Relaxed crystal structures

K2MgH2F2 (I4/mmm), relaxed in r2SCAN:
{"group": "I4/mmm", "cell": {"a": 3.916, "c": 13.26}, "sites": [["K", "4e", 0, 0, 0.3509], ["Mg", "2a", 0, 0, 0], ["H", "4c", 0, 0.5, 0], ["F", "4e", 0, 0, 0.1515]]}

K6Mg3H4F8 (I-4m2), relaxed in r2SCAN:
{"group": "I-4m2", "cell": {"a": 3.935, "c": 39.624}, "sites": [["Mg", "2a", 0, 0, 0], ["Mg", "4e", 0, 0, 0.3332], ["H", "4f", 0, 0.5, 0], ["H", "4f", 0, 0.5, 0.3332], ["F", "4f", 0, 0.5, 0.6668], ["F", "4e", 0, 0, 0.0506], ["F", "4e", 0, 0, 0.2827], ["F", "4e", 0, 0, 0.3837], ["K", "4e", 0, 0, 0.1173], ["K", "4e", 0, 0, 0.2162], ["K", "4e", 0, 0, 0.4503]]}

K7Mg7H8F13 (P-4m2), relaxed in r2SCAN:
{"group": "P-4m2", "cell": {"a": 3.97, "c": 28.007}, "sites": [["Mg", "1a", 0, 0, 0], ["Mg", "2e", 0, 0, 0.1431], ["Mg", "2e", 0, 0, 0.2859], ["Mg", "2e", 0, 0, 0.4286], ["K", "2f", 0.5, 0.5, 0.0719], ["K", "2f", 0.5, 0.5, 0.2145], ["K", "2f", 0.5, 0.5, 0.3573], ["K", "1c", 0.5, 0.5, 0.5], ["F", "2e", 0, 0, 0.0717], ["F", "2e", 0, 0, 0.2145], ["F", "2e", 0, 0, 0.3573], ["F", "1d", 0, 0, 0.5], ["H", "2g", 0, 0.5, 0], ["H", "2g", 0, 0.5, 0.1431], ["F", "2g", 0, 0.5, 0.2859], ["H", "2g", 0, 0.5, 0.4286], ["F", "2g", 0, 0.5, 0.5714], ["H", "2g", 0, 0.5, 0.7141], ["F", "2g", 0, 0.5, 0.8569]]}

K7Mg6CdH8F13 (P-4m2), relaxed in r2SCAN:
{"group": "P-4m2", "cell": {"a": 3.959, "c": 28.826}, "sites": [["Cd", "1a", 0, 0, 0], ["Mg", "2e", 0, 0, 0.1526], ["Mg", "2e", 0, 0, 0.2916], ["Mg", "2e", 0, 0, 0.4306], ["K", "2f", 0.5, 0.5, 0.0822], ["K", "2f", 0.5, 0.5, 0.2221], ["K", "2f", 0.5, 0.5, 0.3611], ["K", "1c", 0.5, 0.5, 0.5], ["F", "2e", 0, 0, 0.0838], ["F", "2e", 0, 0, 0.2221], ["F", "2e", 0, 0, 0.3611], ["F", "1d", 0, 0, 0.5], ["H", "2g", 0, 0.5, 0], ["H", "2g", 0, 0.5, 0.1524], ["F", "2g", 0, 0.5, 0.2916], ["H", "2g", 0, 0.5, 0.4306], ["F", "2g", 0, 0.5, 0.5694], ["H", "2g", 0, 0.5, 0.7084], ["F", "2g", 0, 0.5, 0.8474]]}

K6NaMg7H8F13 (Pmm2), relaxed in r2SCAN:
{"group": "Pmm2", "cell": {"a": 3.954, "b": 3.956, "c": 27.915}, "sites": [["Mg", "1a", 0, 0, 0], ["Mg", "1a", 0, 0, 0.1388], ["Mg", "1a", 0, 0, 0.2821], ["Mg", "1a", 0, 0, 0.4257], ["Mg", "1a", 0, 0, 0.5693], ["Mg", "1a", 0, 0, 0.713], ["Mg", "1a", 0, 0, 0.8565], ["Na", "1d", 0.5, 0.5, 0.07], ["K", "1d", 0.5, 0.5, 0.2101], ["K", "1d", 0.5, 0.5, 0.3539], ["K", "1d", 0.5, 0.5, 0.4975], ["K", "1d", 0.5, 0.5, 0.6412], ["K", "1d", 0.5, 0.5, 0.7848], ["K", "1d", 0.5, 0.5, 0.9285], ["F", "1a", 0, 0, 0.0695], ["F", "1a", 0, 0, 0.2103], ["F", "1a", 0, 0, 0.3539], ["F", "1a", 0, 0, 0.4975], ["F", "1a", 0, 0, 0.6411], ["F", "1a", 0, 0, 0.7847], ["F", "1a", 0, 0, 0.9283], ["H", "1b", 0, 0.5, 0.0009], ["H", "1c", 0.5, 0, 0.001], ["H", "1b", 0, 0.5, 0.1374], ["F", "1c", 0.5, 0, 0.138], ["F", "1b", 0, 0.5, 0.282], ["H", "1c", 0.5, 0, 0.2821], ["H", "1b", 0, 0.5, 0.4257], ["F", "1c", 0.5, 0, 0.4257], ["F", "1b", 0, 0.5, 0.5693], ["H", "1c", 0.5, 0, 0.5694], ["H", "1b", 0, 0.5, 0.7129], ["F", "1c", 0.5, 0, 0.7129], ["F", "1b", 0, 0.5, 0.8565], ["H", "1c", 0.5, 0, 0.8565]]}

K14Mg13ZnH16F26 (P-42m), relaxed in r2SCAN:
{"group": "P-42m", "cell": {"a": 5.59, "c": 28.204}, "sites": [["Zn", "1a", 0, 0, 0], ["Mg", "1d", 0.5, 0.5, 0], ["Mg", "2g", 0, 0, 0.1452], ["Mg", "2h", 0.5, 0.5, 0.1444], ["Mg", "2g", 0, 0, 0.2869], ["Mg", "2h", 0.5, 0.5, 0.2867], ["Mg", "2g", 0, 0, 0.4289], ["Mg", "2h", 0.5, 0.5, 0.4289], ["K", "4m", 0, 0.5, 0.0729], ["K", "4m", 0, 0.5, 0.2157], ["K", "4m", 0, 0.5, 0.3578], ["K", "2f", 0.5, 0, 0.5], ["F", "2g", 0, 0, 0.076], ["F", "2h", 0.5, 0.5, 0.071], ["F", "2g", 0, 0, 0.2158], ["F", "2h", 0.5, 0.5, 0.2158], ["F", "2g", 0, 0, 0.3579], ["F", "2h", 0.5, 0.5, 0.3578], ["F", "1c", 0, 0, 0.5], ["F", "1b", 0.5, 0.5, 0.5], ["H", "4n", 0.2371, 0.2371, 0], ["H", "4n", 0.2517, 0.2517, 0.1446], ["F", "4n", 0.25, 0.25, 0.2868], ["H", "4n", 0.25, 0.25, 0.4289], ["F", "4n", 0.25, 0.25, 0.5711], ["H", "4n", 0.2499, 0.2499, 0.7132], ["F", "4n", 0.2509, 0.2509, 0.8553]]}

K5Na2Mg7H8F13 (P-4m2), relaxed in r2SCAN:
{"group": "P-4m2", "cell": {"a": 3.939, "c": 27.823}, "sites": [["Mg", "1a", 0, 0, 0], ["Mg", "2e", 0, 0, 0.1394], ["Mg", "2e", 0, 0, 0.2835], ["Mg", "2e", 0, 0, 0.4278], ["Na", "2f", 0.5, 0.5, 0.0695], ["K", "2f", 0.5, 0.5, 0.211], ["K", "2f", 0.5, 0.5, 0.3556], ["K", "1c", 0.5, 0.5, 0.5], ["F", "2e", 0, 0, 0.0697], ["F", "2e", 0, 0, 0.2113], ["F", "2e", 0, 0, 0.3556], ["F", "1d", 0, 0, 0.5], ["H", "2g", 0, 0.5, -0.0001], ["H", "2g", 0, 0.5, 0.138], ["F", "2g", 0, 0.5, 0.2834], ["H", "2g", 0, 0.5, 0.4278], ["F", "2g", 0, 0.5, 0.5722], ["H", "2g", 0, 0.5, 0.7166], ["F", "2g", 0, 0.5, 0.8614]]}

Rb3K3NaMg7H8F13 (Pmm2), relaxed in r2SCAN:
{"group": "Pmm2", "cell": {"a": 3.998, "b": 4, "c": 28.139}, "sites": [["Mg", "1a", 0, 0, 0], ["Mg", "1a", 0, 0, 0.1373], ["Mg", "1a", 0, 0, 0.2788], ["Mg", "1a", 0, 0, 0.4247], ["Mg", "1a", 0, 0, 0.5708], ["Mg", "1a", 0, 0, 0.7167], ["Mg", "1a", 0, 0, 0.8583], ["Na", "1d", 0.5, 0.5, 0.0694], ["K", "1d", 0.5, 0.5, 0.2075], ["Rb", "1d", 0.5, 0.5, 0.3515], ["Rb", "1d", 0.5, 0.5, 0.4978], ["Rb", "1d", 0.5, 0.5, 0.644], ["K", "1d", 0.5, 0.5, 0.7878], ["K", "1d", 0.5, 0.5, 0.9293], ["F", "1a", 0, 0, 0.0688], ["F", "1a", 0, 0, 0.2079], ["F", "1a", 0, 0, 0.3517], ["F", "1a", 0, 0, 0.4978], ["F", "1a", 0, 0, 0.6438], ["F", "1a", 0, 0, 0.7875], ["F", "1a", 0, 0, 0.9291], ["H", "1b", 0, 0.5, 0.0009], ["H", "1c", 0.5, 0, 0.001], ["H", "1b", 0, 0.5, 0.1358], ["F", "1c", 0.5, 0, 0.1366], ["F", "1b", 0, 0.5, 0.2779], ["H", "1c", 0.5, 0, 0.2781], ["H", "1b", 0, 0.5, 0.4247], ["F", "1c", 0.5, 0, 0.4247], ["F", "1b", 0, 0.5, 0.5708], ["H", "1c", 0.5, 0, 0.5708], ["H", "1b", 0, 0.5, 0.7173], ["F", "1c", 0.5, 0, 0.7174], ["F", "1b", 0, 0.5, 0.8583], ["H", "1c", 0.5, 0, 0.8584]]}

K6NaMg7H8F13 (P4mm), relaxed in r2SCAN:
{"group": "P4mm", "cell": {"a": 3.96, "c": 27.695}, "sites": [["Mg", "1a", 0, 0, 0], ["Mg", "1a", 0, 0, 0.1358], ["Mg", "1a", 0, 0, 0.2802], ["Mg", "1a", 0, 0, 0.424], ["Mg", "1a", 0, 0, 0.5677], ["Mg", "1a", 0, 0, 0.7114], ["Mg", "1a", 0, 0, 0.8559], ["Na", "1b", 0.5, 0.5, 0.068], ["K", "1b", 0.5, 0.5, 0.2089], ["K", "1b", 0.5, 0.5, 0.3522], ["K", "1b", 0.5, 0.5, 0.4958], ["K", "1b", 0.5, 0.5, 0.6395], ["K", "1b", 0.5, 0.5, 0.7827], ["K", "1b", 0.5, 0.5, 0.928], ["H", "1a", 0, 0, 0.068], ["F", "1a", 0, 0, 0.2082], ["F", "1a", 0, 0, 0.3521], ["F", "1a", 0, 0, 0.4958], ["F", "1a", 0, 0, 0.6395], ["F", "1a", 0, 0, 0.7834], ["H", "1a", 0, 0, 0.9279], ["H", "2c", 0.5, 0, 0.0007], ["H", "2c", 0.5, 0, 0.1348], ["F", "2c", 0.5, 0, 0.2803], ["F", "2c", 0.5, 0, 0.424], ["F", "2c", 0.5, 0, 0.5677], ["F", "2c", 0.5, 0, 0.7113], ["H", "2c", 0.5, 0, 0.8562]]}

K6NaMg7H8F13 (Cm), relaxed in r2SCAN:
{"group": "Cm", "cell": {"a": 9.709, "b": 5.595, "c": 16.33, "beta": 101.55}, "sites": [["Mg", "2a", 0, 0, 0], ["Mg", "2a", 0.7144, 0, 0.1414], ["Mg", "2a", 0.4275, 0, 0.2805], ["Mg", "2a", 0.1393, 0, 0.4227], ["Mg", "2a", 0.8542, 0, 0.5674], ["Mg", "2a", 0.5694, 0, 0.7111], ["Mg", "2a", 0.2845, 0, 0.855], ["K", "2a", 0.3564, 0, 0.0687], ["Na", "2a", 0.0736, 0, 0.2126], ["K", "2a", 0.7842, 0, 0.3538], ["K", "2a", 0.4968, 0, 0.4968], ["K", "2a", 0.2118, 0, 0.6392], ["K", "2a", 0.927, 0, 0.7833], ["K", "2a", 0.6414, 0, 0.9249], ["H", "2a", 0.8589, 0, 0.0718], ["H", "2a", 0.5712, 0, 0.2115], ["F", "2a", 0.283, 0, 0.3517], ["F", "2a", -0.0032, 0, 0.4953], ["F", "2a", 0.7119, 0, 0.6394], ["F", "2a", 0.4268, 0, 0.7829], ["F", "2a", 0.1417, 0, 0.9268], ["H", "4b", 0.1066, 0.248, 0.0717], ["H", "4b", 0.8203, 0.251, 0.2107], ["H", "4b", 0.5347, 0.2522, 0.3502], ["F", "4b", 0.2467, 0.2496, 0.4957], ["F", "4b", 0.9619, 0.2499, 0.6392], ["F", "4b", 0.6769, 0.2501, 0.7829], ["F", "4b", 0.3922, 0.2505, 0.9267]]}
